Relaxed crystal structures

LaCuGe3 (P2/m), relaxed in r2SCAN:
{"group": "P2/m", "cell": {"a": 4.305, "b": 4.289, "c": 11.124, "beta": 101}, "sites": [["La", "2m", 0.1635, 0, 0.3345], ["Cu", "2n", 0.3483, 0.5, 0.7821], ["Ge", "2m", 0.4914, 0, 0.11], ["Ge", "2n", 0.0882, 0.5, 0.1113], ["Ge", "2n", 0.2808, 0.5, 0.5617]]}

La5CuSb3 (P63/mcm), relaxed in PBEsol:
{"group": "P6_3/mcm", "cell": {"a": 9.552, "c": 6.542}, "sites": [["La", "4d", "1/3", "2/3", 0], ["La", "6g", 0.264, 0, 0.25], ["Sb", "6g", 0.6191, 0, 0.25], ["Cu", "2b", 0, 0, 0]]}

La4CuSb4 (P-43m), relaxed in r2SCAN:
{"group": "P-43m", "cell": {"a": 6.594}, "sites": [["Cu", "1a", 0, 0, 0], ["La", "4e", 0.2606, 0.2606, 0.2606], ["Sb", "4e", 0.7591, 0.7591, 0.7591]]}

La4Sb5 (P-43m), no spin, relaxed in r2SCAN:
{"group": "P-43m", "cell": {"a": 6.814}, "sites": [["Sb", "1a", 0, 0, 0], ["La", "4e", 0.2635, 0.2635, 0.2635], ["Sb", "4e", 0.737, 0.737, 0.737]]}

La4CuSb4 (I-42m), relaxed in r2SCAN:
{"group": "I-42m", "cell": {"a": 6.597, "c": 13.184}, "sites": [["Cu", "2a", 0, 0, 0], ["La", "8i", 0.2639, 0.2639, 0.1295], ["Sb", "8i", 0.2377, 0.2377, 0.8788]]}

La4CuSb4 (P42/nmc), relaxed in r2SCAN:
{"group": "P4_2/nmc", "origin": 1, "cell": {"a": 9.309, "c": 6.602}, "sites": [["Cu", "2a", 0, 0, 0], ["La", "8g", 0, 0.2587, 0.2766], ["Sb", "8g", 0, 0.2418, 0.7718]]}

La6Cu5Sb9 (I-4), no spin, relaxed in r2SCAN:
{"group": "I-4", "cell": {"a": 9.986, "c": 10.262}, "sites": [["Sb", "2a", 0, 0, 0], ["Cu", "2d", 0, 0.5, 0.75], ["Cu", "8g", 0.8687, 0.7472, 0.3794], ["La", "2b", 0, 0, 0.5], ["La", "2c", 0, 0.5, 0.25], ["La", "8g", 0.376, 0.7559, 0.3711], ["Sb", "8g", 0.0823, 0.8158, 0.2315], ["Sb", "8g", 0.9195, 0.3285, 0.5433]]}

La4CuSb4 (P-4m2), relaxed in r2SCAN:
{"group": "P-4m2", "cell": {"a": 4.64, "c": 13.298}, "sites": [["Cu", "1a", 0, 0, 0], ["La", "2g", 0, 0.5, 0.1395], ["Sb", "2g", 0, 0.5, 0.3796], ["La", "2g", 0, 0.5, 0.6235], ["Sb", "2g", 0, 0.5, 0.8824]]}
